Relaxed structures from a DFT study of an O vacancy near the interface of amorphous Al2O3 on amorphous InGaZn4O7

They can include metastable forms and reference structures, such as a clean host or a free molecule. Learned potentials proposed many of the starting structures, and made any amorphous part.

A periodic cell (Al52Ga11In11O154Zn44, charge +2), relaxed in HSE06:
272
Lattice="11 0 0 0 11 0 0 0 25.5228" pbc="T T T"
Al 3.625 1.342 0.009
Zn 3.574 4.391 0.028
Zn 0.554 1.33 0.148
O 5.522 3.897 0.154
O 8.562 7.756 0.17
Al 10.696 4.587 0.345
Zn 2.264 6.96 0.346
Zn 10.523 7.904 0.392
Zn 5.101 8.63 0.366
Ga 6.661 0.496 0.465
In 7.572 5.831 0.648
O 7.012 9.727 0.57
O 3.212 8.831 0.763
Zn 8.61 2.317 1.376
O 3.004 5.601 1.426
O 6.018 7.197 1.44
O 3.95 1.862 1.669
O 10.422 1.567 1.798
O 7.746 3.993 2.045
O 6.874 1.36 2.071
O 10.859 4.48 2.138
O 0.875 7.596 2.099
In 7.746 8.454 2.104
In 5.694 3.186 2.21
Zn 4.467 6.498 2.38
Zn 1.375 5.699 2.561
O 8.689 6.606 2.568
Zn 2.373 8.895 2.575
Zn 10.663 10.898 2.726
Ga 3.043 0.958 3.004
O 9.516 9.36 2.956
O 1.648 10.68 3.004
Zn 0.327 2.777 3.141
O 4.84 4.849 3.344
Zn 10.458 7.67 3.488
In 8.931 4.815 3.606
O 3.777 7.889 3.61
O 6.951 9.575 3.651
Zn 6.272 0.557 3.754
O 2.164 2.42 3.798
O 4.355 10.947 3.789
O 5.457 2.45 4.246
Zn 5.278 8.887 4.405
O 1.953 5.446 4.455
Ga 8.643 10.02 4.604
O 10.179 3.37 4.689
In 3.416 3.834 4.662
O 10.256 0.17 4.754
Zn 5.765 5.664 4.83
O 0.887 8.38 4.859
O 9.909 6.309 5.04
Zn 2.57 7.313 5.047
Zn 1.034 10.34 5.004
O 7.656 0.466 5.345
O 7.563 4.934 5.253
O 6.335 7.309 5.561
Zn 4.21 0.395 5.67
In 0.35 4.83 5.714
O 8.865 8.651 5.834
Zn 9.406 1.605 5.876
Ga 8.114 6.826 5.908
In 6.456 3.054 5.951
O 4.771 4.451 6.141
O 2.347 0.169 6.172
O 5.068 9.691 6.162
O 1.786 3.563 6.609
In 10.712 7.948 6.569
O 3.213 7.687 6.832
O 5.364 1.425 6.938
Zn 6.606 10.732 6.851
Zn 1.456 1.636 6.959
O 8.106 2.577 7.119
Zn 5.251 8.069 7.192
O 0.503 6.136 7.405
Zn 2.681 9.55 7.403
O 10.622 1.485 7.546
O 0.715 9.334 7.649
O 8.694 6.858 7.733
Zn 4.669 5.066 7.959
Zn 2.243 6.786 8.217
Zn 4.206 1.098 8.469
Ga 1.936 3.815 8.463
O 5.596 6.702 8.512
O 6.692 9.688 8.468
Zn 9.702 2.867 8.591
Zn 10.959 10.829 8.576
Zn 7.003 2.188 8.657
O 2.538 2.088 8.776
O 5.923 3.906 8.925
Zn 10.163 5.736 8.907
O 3.772 10.252 8.867
O 3.049 5.119 9.04
Zn 7.212 5.576 9.045
In 8.239 8.492 9.028
O 0.364 3.952 9.395
O 8.739 4.456 9.39
O 9.416 10.093 9.64
O 5.626 1.38 9.85
O 2.404 7.6 9.918
O 8.539 2.016 10.068
Zn 5.672 10.294 10.146
O 1.112 10.976 10.169
O 10.434 7.085 10.277
O 7.475 7.131 10.409
Zn 5.449 7.326 10.362
Ga 5.338 3.093 10.536
In 2.765 9.563 10.585
Ga 8.513 0.34 10.805
In 2.141 1.698 10.84
Ga 1.061 7.211 11.079
O 3.664 3.253 11.242
Ga 8.424 3.624 11.18
Zn 3.373 5.2 11.182
O 4.702 8.88 11.233
Zn 10.724 9.825 11.22
Zn 0.354 4.388 11.332
O 7.116 10.445 11.448
O 6.646 3.871 11.569
Zn 8.93 6.999 11.693
O 3.241 0.221 11.843
O 9.592 4.939 11.893
O 4.91 6.15 11.918
O 1.164 8.793 11.993
O 9.833 0.294 12.082
O 1.651 5.732 12.097
O 0.804 2.675 12.164
O 9.389 8.655 12.648
Zn 6.455 5.377 12.804
Ga 10.305 1.789 12.937
O 8.62 2.553 12.875
Zn 4.73 7.87 12.97
Zn 7.745 9.623 13.073
Al 3.597 0.234 13.479
O 7.954 6.342 13.61
Zn 0.024 8.642 13.66
Zn 9.72 5.541 13.765
O 2.998 7.516 13.872
Al 2.037 6.043 14.019
O 3.493 1.758 14.144
Zn 1.76 2.7 14.107
O 6.289 8.381 14.125
Zn 4.605 3.301 14.153
O 2.838 4.406 14.201
O 0.237 6.716 14.256
O 0.291 1.388 14.395
O 6.418 4.106 14.434
O 4.142 9.92 14.443
Ga 8.088 3.169 14.558
O 7.201 10.669 14.65
O 1.311 9.739 14.744
O 9.827 3.904 14.755
Al 7.533 7.391 15.009
Al 2.817 8.815 15.024
Al 5.782 9.814 15.297
Al 0.386 0.072 15.527
O 9.036 7.887 15.84
O 7.957 1.935 15.907
O 1.829 5.974 15.921
O 9.748 10.48 15.922
Al 8.13 0.218 16.001
O 4.373 5.716 16.019
Al 3.008 4.464 16.136
Al 5.952 4.841 16.131
Al 0.247 6.761 16.095
O 1.472 3.304 16.179
O 4.65 3.287 16.175
Al 10.749 3.895 16.249
O 6.814 6.433 16.27
O 5.347 0.198 16.579
O 3.16 8.351 16.651
O 6.348 8.92 16.722
O 10.22 5.54 16.807
O 0.983 0.594 16.998
O 7.515 4.207 16.968
O 0.381 8.279 17.016
Al 9.751 9.02 16.952
Al 4.899 1.822 17.146
O 9.932 2.927 17.374
Al 3.546 6.503 17.445
Al 1.64 2.06 17.516
Al 8.03 2.579 17.634
Al 8.624 5.409 17.655
O 7.758 10.997 17.745
Al 6.432 7.487 17.834
O 3.314 1.591 17.924
O 3.067 4.732 17.916
Al 1.919 8.651 17.924
Al 6.094 10.267 18.003
O 6.219 2.412 18.23
O 5.045 6.551 18.459
O 7.783 6.619 18.622
O 2.413 7.161 18.645
O 9.514 9.437 18.663
O 2.254 10.081 18.838
O 1.138 2.961 18.933
O 8.816 1.895 19.15
O 5.963 8.839 19.093
Al 10.235 3.08 19.183
O 9.153 4.563 19.188
Al 8.954 0.133 19.263
O 5.113 0.19 19.324
Al 3.348 0.403 19.255
Al 2.529 4.192 19.491
Al 5.759 3.114 19.767
O 3.959 3.114 20.112
O 6.461 4.708 20.099
O 1.15 5.284 20.087
Al 5.201 5.941 20.11
O 0.758 8.436 20.087
Al 10.024 8.509 20.065
Al 8.176 5.641 20.218
O 10.693 0.258 20.262
Al 2.043 6.941 20.355
Al 1.202 10.169 20.419
O 9.365 7 20.489
O 3.576 5.581 20.645
Al 5.037 8.651 20.586
O 7.76 10.788 20.564
O 2.458 0.454 20.794
Al 6.119 0.356 20.885
O 10.581 3.019 20.981
O 3.311 8.329 20.98
O 5.911 2.078 21.18
O 5.862 7.173 21.202
Al 0.603 4.365 21.451
O 9.55 9.193 21.649
Al 10.766 1.409 21.69
O 5.282 10.003 21.657
Al 4.245 2.642 21.865
O 2.215 3.753 22.062
O 8.38 5.575 22.063
O 1.835 6.637 22.146
Al 9.046 7.316 22.206
Al 8.415 10.477 22.232
O 0.961 10.082 22.349
O 9.241 1.121 22.515
Al 3.298 5.338 22.523
Al 2.361 0.325 22.586
O 3.963 1.154 22.788
O 4.725 4.093 22.821
Al 2.982 8.07 22.752
O 6.844 0.32 22.981
O 1.075 1.61 22.963
O 10.8 4.819 22.976
O 7.64 7.958 23
Al 5.984 7.23 23.089
O 4.219 6.832 23.165
O 10.447 7.504 23.294
O 7.571 3.393 23.395
Al 8.973 4.591 23.357
Al 10.631 9.32 23.369
Al 5.069 10.565 23.383
Al 7.902 1.668 23.52
O 3.261 9.846 23.483
Al 0.826 6.358 23.661
Al 1.653 3.269 23.782
O 8.978 9.949 23.897
Al 6.057 4.229 23.992
O 2.287 5.101 24.094
O 5.761 8.87 24.088
O 6.543 5.892 24.219
O 1.94 7.872 24.217
Al 7.71 8.894 24.55
O 3.025 2.74 24.755
Al 2.128 9.571 24.998
O 5.056 0.405 25.073
O 0.405 3.173 25.108
O 9.084 4.74 25.138
O 0.307 9.549 25.081
O 8.023 1.478 25.242
O 0.356 6.151 25.431
O 2.183 0.316 25.501

A periodic cell (Al52Ga11In11O154Zn44, charge +1, net moment 1 μB), relaxed in HSE06:
272
Lattice="11 0 0 0 11 0 0 0 25.5228" pbc="T T T"
Al 3.638 1.335 0.033
Zn 3.591 4.384 0.046
Zn 0.566 1.321 0.18
O 5.54 3.891 0.161
O 8.571 7.753 0.159
Al 10.703 4.576 0.328
Zn 2.252 6.968 0.355
Zn 10.528 7.903 0.397
Zn 5.104 8.631 0.357
Ga 6.657 0.493 0.492
O 7.02 9.725 0.557
In 7.583 5.82 0.655
O 3.216 8.833 0.762
Zn 8.62 2.301 1.393
O 3.004 5.608 1.419
O 6.021 7.197 1.412
O 3.971 1.859 1.688
O 10.431 1.552 1.811
O 7.77 3.982 2.048
O 6.878 1.36 2.095
O 10.873 4.475 2.111
O 0.874 7.602 2.065
In 7.745 8.449 2.101
In 5.724 3.192 2.26
Zn 4.468 6.524 2.369
O 8.674 6.589 2.546
Zn 1.367 5.698 2.554
Zn 2.363 8.901 2.592
Zn 10.684 10.895 2.778
Ga 3.052 0.962 3.031
O 9.524 9.348 2.951
O 1.667 10.687 3.024
Zn 0.326 2.791 3.145
O 4.864 4.869 3.296
Zn 10.476 7.671 3.486
In 8.924 4.819 3.628
O 3.789 7.913 3.606
O 6.951 9.576 3.63
O 4.392 0.012 3.831
Zn 6.303 0.642 3.842
O 2.171 2.443 3.783
O 5.538 2.536 4.358
O 1.945 5.466 4.434
Zn 5.27 8.955 4.422
In 3.425 3.86 4.619
Ga 8.627 9.992 4.601
O 10.189 3.395 4.675
O 10.251 0.15 4.772
Zn 5.743 5.712 4.819
O 0.913 8.382 4.817
O 9.941 6.317 5.018
Zn 2.598 7.314 5.056
Zn 1.026 10.333 5.103
O 7.564 5.008 5.269
O 7.653 0.416 5.355
O 6.324 7.364 5.546
Zn 4.229 0.483 5.711
In 0.366 4.833 5.717
O 8.885 8.63 5.829
Zn 9.372 1.544 5.919
Ga 8.098 6.841 5.896
O 4.624 4.637 6.074
O 2.372 0.216 6.18
In 6.416 3.22 6.189
O 5.043 9.743 6.19
In 10.744 7.941 6.534
O 1.775 3.586 6.65
O 3.202 7.734 6.84
Zn 6.586 10.823 6.896
O 5.328 1.467 7.021
Zn 1.47 1.66 6.988
O 8.136 2.448 7.163
Zn 5.257 8.109 7.187
O 0.516 6.162 7.407
Zn 2.746 9.612 7.433
O 0.735 9.412 7.51
O 10.649 1.478 7.559
O 8.656 6.839 7.725
Zn 4.648 5.131 7.955
O 6.211 4.045 8.207
Zn 2.273 6.799 8.225
Zn 9.646 2.853 8.538
Ga 1.944 3.825 8.503
O 5.551 6.775 8.527
O 6.69 9.713 8.461
Zn 10.958 10.816 8.547
Zn 4.21 1.217 8.582
O 2.487 2.087 8.828
Zn 6.94 2.377 8.846
Zn 7.264 5.602 8.862
Zn 10.201 5.725 8.919
O 3.784 10.337 8.95
In 8.212 8.489 9.008
O 3.071 5.126 9.085
O 0.369 3.992 9.408
O 8.771 4.46 9.396
O 9.418 10.072 9.609
O 2.365 7.678 9.895
O 5.602 1.447 9.998
O 8.537 2.023 10.087
Zn 5.651 10.272 10.112
O 1.081 10.917 10.156
O 10.449 7.09 10.278
O 7.477 7.112 10.372
Zn 5.458 7.294 10.385
In 2.778 9.588 10.657
Ga 8.512 0.324 10.757
In 2.054 1.637 10.888
Ga 1.082 7.195 11.074
Ga 8.416 3.665 11.151
Zn 3.439 5.095 11.199
O 4.703 8.871 11.239
Zn 10.706 9.79 11.199
O 3.549 3.153 11.31
Zn 0.354 4.394 11.333
Ga 5.308 2.575 11.439
O 6.598 3.94 11.355
O 7.111 10.433 11.397
Zn 8.911 6.97 11.658
O 9.591 4.956 11.9
O 4.89 6.15 11.947
O 1.13 8.757 12.044
O 2.994 0.165 12.062
O 9.809 0.27 12.064
O 1.673 5.722 12.093
O 0.716 2.669 12.17
O 9.347 8.637 12.622
Zn 6.421 5.312 12.792
Ga 10.225 1.78 12.921
O 8.559 2.577 12.854
Zn 4.727 7.894 12.97
Zn 7.703 9.615 13.03
O 7.929 6.325 13.593
Zn 10.971 8.552 13.61
Al 3.009 0.024 13.776
Zn 9.693 5.548 13.768
O 2.991 7.49 13.893
Al 2.055 6.004 14.001
Zn 1.677 2.732 14.076
Zn 4.595 2.921 14.102
O 6.308 8.386 14.094
O 2.81 4.365 14.192
O 0.243 6.711 14.274
O 0.173 1.423 14.416
O 3.208 1.589 14.408
O 6.441 4.079 14.41
O 4.161 9.863 14.463
Ga 8.086 3.173 14.561
O 7.237 10.66 14.633
O 1.598 9.999 14.656
O 9.819 3.918 14.757
Al 7.52 7.382 14.984
Al 2.91 8.749 15.081
Al 5.788 9.836 15.253
Al 0.408 0.126 15.53
O 9.018 7.877 15.83
O 7.993 1.916 15.899
O 1.855 5.955 15.928
O 9.796 10.438 15.864
Al 8.176 0.2 15.969
O 4.376 5.679 16.01
O 4.66 3.234 16.098
Al 3.033 4.409 16.086
Al 5.952 4.811 16.06
Al 0.284 6.729 16.103
O 1.449 3.304 16.194
Al 10.742 3.888 16.247
O 6.8 6.416 16.244
O 5.37 0.195 16.564
O 3.169 8.298 16.708
O 6.321 8.905 16.689
O 10.228 5.541 16.819
O 7.513 4.192 16.946
O 0.418 8.3 16.936
Al 9.762 9.002 16.922
O 0.924 0.604 17.045
Al 4.895 1.804 17.117
O 9.921 2.935 17.378
Al 3.527 6.447 17.43
Al 1.642 2.06 17.511
Al 8.032 2.569 17.616
Al 8.616 5.393 17.643
O 7.792 10.956 17.711
Al 6.413 7.467 17.799
O 3.315 1.575 17.91
O 3.091 4.665 17.895
Al 1.909 8.605 17.966
Al 6.108 10.246 17.969
O 6.214 2.402 18.206
O 5.022 6.549 18.455
O 7.766 6.601 18.604
O 2.374 7.082 18.635
O 9.543 9.417 18.636
O 2.273 10.061 18.823
O 1.137 2.94 18.941
O 8.81 1.875 19.136
O 5.98 8.826 19.074
Al 8.967 0.114 19.241
Al 3.362 0.387 19.237
Al 10.228 3.068 19.181
O 9.143 4.551 19.185
O 5.127 0.172 19.302
Al 2.528 4.158 19.474
Al 5.758 3.099 19.745
O 0.77 8.427 20.033
Al 10.033 8.497 20.049
O 3.961 3.093 20.107
O 6.455 4.692 20.086
O 1.156 5.25 20.091
Al 5.201 5.93 20.097
Al 8.166 5.635 20.205
O 10.699 0.245 20.25
Al 2.064 6.894 20.355
Al 1.211 10.161 20.401
O 9.36 6.993 20.469
O 7.773 10.771 20.546
O 3.58 5.561 20.642
Al 5.053 8.637 20.567
O 2.471 0.438 20.776
Al 6.129 0.339 20.861
O 10.576 3 20.979
O 3.324 8.304 20.96
O 5.922 2.061 21.157
O 5.875 7.158 21.188
Al 0.609 4.334 21.455
O 9.562 9.183 21.63
O 5.291 9.989 21.641
Al 10.773 1.391 21.685
Al 4.264 2.626 21.857
O 8.383 5.566 22.049
O 2.224 3.732 22.065
O 1.844 6.626 22.14
Al 9.053 7.305 22.192
Al 8.423 10.464 22.219
O 0.975 10.06 22.322
O 9.249 1.106 22.512
Al 3.309 5.317 22.526
Al 2.376 0.309 22.57
Al 2.994 8.057 22.741
O 3.978 1.139 22.773
O 4.738 4.075 22.817
O 1.089 1.59 22.948
O 6.854 0.306 22.971
O 10.801 4.81 22.966
O 7.648 7.954 22.986
Al 5.995 7.217 23.08
O 4.23 6.818 23.151
Al 8.972 4.582 23.348
O 10.46 7.492 23.269
O 7.578 3.374 23.389
Al 10.644 9.306 23.355
Al 5.082 10.559 23.374
Al 7.912 1.649 23.529
O 3.27 9.837 23.47
Al 0.835 6.346 23.655
Al 1.673 3.248 23.787
O 8.99 9.935 23.88
Al 6.066 4.215 23.999
O 2.296 5.084 24.09
O 5.767 8.861 24.075
O 6.558 5.879 24.204
O 1.955 7.862 24.208
Al 7.718 8.889 24.543
O 3.045 2.729 24.763
Al 2.14 9.566 24.994
O 5.063 0.399 25.072
O 0.412 3.154 25.096
O 9.088 4.731 25.125
O 0.32 9.541 25.059
O 8.022 1.466 25.252
O 0.356 6.144 25.413
O 2.194 0.311 25.502

A periodic cell (Al52Ga11In11O154Zn44, charge +1, net moment 1 μB), relaxed in HSE06:
272
Lattice="11 0 0 0 11 0 0 0 25.5228" pbc="T T T"
Al 3.64 1.332 -0.001
Zn 3.568 4.378 0.031
Zn 0.569 1.326 0.159
O 5.515 3.872 0.158
O 8.583 7.756 0.163
Al 10.713 4.574 0.337
Zn 2.262 6.971 0.374
Zn 10.539 7.895 0.41
Zn 5.111 8.623 0.354
Ga 6.678 0.492 0.458
O 7.033 9.725 0.552
In 7.597 5.828 0.653
O 3.228 8.839 0.77
Zn 8.621 2.307 1.39
O 3.009 5.594 1.426
O 6.019 7.192 1.43
O 3.951 1.841 1.662
O 10.435 1.555 1.798
O 7.747 3.98 2.046
O 6.88 1.351 2.065
O 10.871 4.471 2.128
O 0.886 7.589 2.093
In 7.751 8.449 2.088
In 5.689 3.174 2.213
Zn 4.476 6.487 2.384
O 8.676 6.59 2.54
Zn 1.38 5.69 2.569
Zn 2.386 8.897 2.592
Zn 10.701 10.883 2.735
O 9.523 9.355 2.924
Ga 3.044 0.949 3.011
O 1.659 10.67 3.017
Zn 0.326 2.772 3.143
O 4.829 4.832 3.35
Zn 10.466 7.676 3.495
In 8.921 4.815 3.609
O 3.783 7.875 3.616
O 6.947 9.568 3.628
Zn 6.265 0.54 3.742
O 2.167 2.425 3.777
O 4.356 10.936 3.788
O 5.466 2.423 4.235
Zn 5.288 8.868 4.419
O 1.949 5.456 4.462
Ga 8.641 10.024 4.566
O 10.256 0.162 4.735
O 10.165 3.362 4.679
In 3.386 3.834 4.687
Zn 5.744 5.661 4.839
O 0.871 8.363 4.847
O 9.89 6.291 5.011
Zn 2.566 7.332 5.066
Zn 1.005 10.314 5.109
O 7.659 0.459 5.331
O 7.55 4.939 5.252
O 6.308 7.307 5.569
Zn 4.231 0.394 5.673
In 0.337 4.834 5.712
Zn 9.399 1.601 5.845
O 8.859 8.634 5.753
In 6.458 3.047 5.924
Ga 8.093 6.845 5.901
O 4.78 4.427 6.132
O 2.381 0.193 6.183
O 5.1 9.708 6.155
O 1.767 3.538 6.571
In 10.673 7.956 6.569
O 3.202 7.761 6.837
Zn 6.631 10.726 6.86
O 5.376 1.429 6.964
Zn 1.448 1.631 6.96
O 8.08 2.551 7.107
Zn 5.256 8.114 7.238
O 0.476 6.171 7.368
O 10.604 1.499 7.501
O 0.658 9.479 7.468
Zn 2.655 9.579 7.465
O 8.685 6.934 7.723
Zn 4.645 5.037 7.962
Zn 2.255 6.779 8.197
O 6.658 9.623 8.449
Zn 4.173 1.132 8.481
Zn 9.675 2.887 8.509
Ga 1.899 3.808 8.451
O 5.55 6.703 8.527
Zn 6.919 2.202 8.627
Zn 10.923 10.862 8.564
O 2.501 2.091 8.824
O 2.997 5.129 8.873
Zn 10.161 5.773 8.892
O 3.754 10.284 8.932
O 5.894 3.917 8.974
Zn 7.167 5.647 8.98
In 8.209 8.482 9.15
O 8.676 4.501 9.219
O 0.289 3.984 9.313
O 9.369 10.145 9.612
O 2.27 7.7 9.848
O 5.585 1.393 9.863
O 8.511 2.062 10.042
Zn 5.588 10.238 10.116
O 1.063 10.97 10.148
O 10.388 7.108 10.275
Zn 5.351 7.203 10.42
O 7.436 7.078 10.467
Ga 5.301 3.104 10.578
In 2.733 9.564 10.664
Ga 8.441 0.373 10.757
In 2.148 1.639 10.914
Ga 8.378 3.736 10.957
Ga 1.039 7.198 11.079
Zn 10.673 9.91 11.212
Zn 0.357 4.367 11.281
O 4.655 8.802 11.253
O 3.663 3.191 11.364
O 7.058 10.436 11.367
O 6.677 3.803 11.603
O 9.551 4.912 11.746
Zn 8.944 6.931 11.772
O 4.939 6.108 12.046
O 1.09 8.808 11.984
O 3.011 0.121 12.053
O 9.692 0.374 12.097
O 0.727 2.64 12.064
O 1.532 5.719 12.135
Zn 3.403 4.953 12.171
O 9.296 8.708 12.552
Zn 6.489 5.33 12.868
Ga 10.273 1.831 12.962
Zn 4.669 7.843 13.042
Zn 7.634 9.599 13.003
O 8.762 2.872 13.203
Zn 10.921 8.718 13.562
Zn 9.451 4.809 13.731
O 8.081 6.193 13.671
Al 3.018 0.015 13.776
O 2.913 7.334 13.932
O 2.911 4.452 14.149
Al 1.685 5.918 14.116
O 6.38 8.327 14.1
Ga 7.259 2.458 14.224
Zn 1.615 2.834 14.15
Zn 4.551 2.933 14.228
O 3.21 1.622 14.305
O 0.262 7.057 14.315
O 0.263 1.371 14.377
O 6.225 4.109 14.407
O 0.142 4.34 14.41
O 4.155 9.783 14.436
O 7.219 10.667 14.63
O 1.626 10.014 14.655
Al 7.624 7.338 14.989
Al 2.847 8.665 15.03
Al 5.775 9.801 15.259
Al 0.448 0.142 15.552
O 8.03 1.908 15.864
O 9.052 7.964 15.875
O 9.818 10.489 15.862
Al 8.18 0.189 15.981
O 1.519 5.767 16.034
Al 0.008 6.925 16.029
Al 5.94 4.83 16.094
O 4.361 5.734 16.072
O 1.728 3.225 16.245
O 4.678 3.259 16.234
Al 0.183 4.259 16.212
Al 3.111 4.413 16.176
O 6.862 6.42 16.27
O 5.4 0.202 16.564
O 10.023 5.65 16.649
O 3.118 8.243 16.671
O 6.235 8.88 16.708
O 7.446 4.203 16.961
O 0.383 8.372 17.003
Al 9.752 9.113 16.986
O 0.951 0.584 17.084
Al 4.96 1.794 17.203
O 10.143 3.193 17.184
Al 1.714 2.025 17.538
Al 8.185 2.674 17.483
Al 3.574 6.493 17.523
Al 8.547 5.428 17.578
O 7.834 10.828 17.693
Al 6.443 7.486 17.836
Al 1.907 8.618 17.938
O 3.37 1.53 17.962
O 3.133 4.745 17.968
Al 6.126 10.23 17.971
O 6.318 2.35 18.25
O 5.065 6.582 18.513
O 7.783 6.622 18.634
O 2.413 7.149 18.684
O 9.596 9.441 18.706
O 9.039 1.853 18.86
O 1.224 2.954 18.949
O 2.281 10.038 18.851
Al 10.347 3.145 19.035
O 9.137 4.538 19.107
O 6.052 8.837 19.117
Al 9.038 0.131 19.219
O 5.155 0.152 19.309
Al 3.388 0.341 19.266
Al 2.58 4.185 19.529
Al 5.824 3.096 19.747
O 4.023 3.106 20.121
O 6.495 4.694 20.102
O 1.167 5.284 20.084
Al 5.234 5.92 20.139
O 0.789 8.418 20.131
Al 10.061 8.482 20.084
Al 8.212 5.617 20.183
O 10.735 0.25 20.287
Al 2.059 6.934 20.38
Al 1.23 10.153 20.439
O 9.413 6.963 20.485
O 7.84 10.874 20.537
Al 5.09 8.63 20.587
O 3.603 5.563 20.665
Al 6.169 0.341 20.842
O 2.504 0.413 20.803
O 10.573 3.035 20.898
O 3.363 8.313 20.994
O 5.972 2.058 21.169
O 5.895 7.154 21.226
Al 0.596 4.356 21.43
O 9.551 9.175 21.643
O 5.348 9.995 21.643
Al 10.785 1.449 21.651
Al 4.324 2.614 21.855
O 2.212 3.762 22.042
O 8.397 5.552 22.044
O 1.865 6.631 22.159
Al 9.065 7.29 22.201
Al 8.47 10.506 22.214
O 0.997 10.055 22.371
O 9.281 1.151 22.518
Al 3.312 5.317 22.528
Al 2.387 0.315 22.59
O 4.002 1.139 22.779
O 4.745 4.07 22.826
Al 3.022 8.055 22.762
O 1.098 1.615 22.921
O 6.892 0.307 22.986
O 10.807 4.799 22.968
O 7.671 7.92 23.02
Al 6.01 7.208 23.102
O 4.245 6.804 23.183
O 10.473 7.487 23.281
O 7.58 3.382 23.402
Al 8.98 4.582 23.353
Al 10.658 9.301 23.374
Al 5.107 10.558 23.368
Al 7.932 1.664 23.528
O 3.301 9.832 23.481
Al 0.85 6.345 23.664
Al 1.665 3.259 23.76
O 9.011 9.949 23.882
Al 6.066 4.21 24.008
O 2.296 5.081 24.091
O 5.785 8.859 24.078
O 6.565 5.868 24.232
O 1.971 7.859 24.225
Al 7.739 8.894 24.537
O 3.036 2.726 24.74
Al 2.148 9.561 24.991
O 5.077 0.402 25.061
O 0.42 3.159 25.094
O 9.1 4.73 25.134
O 0.328 9.527 25.087
O 8.05 1.472 25.248
O 0.369 6.141 25.427
O 2.193 0.312 25.463
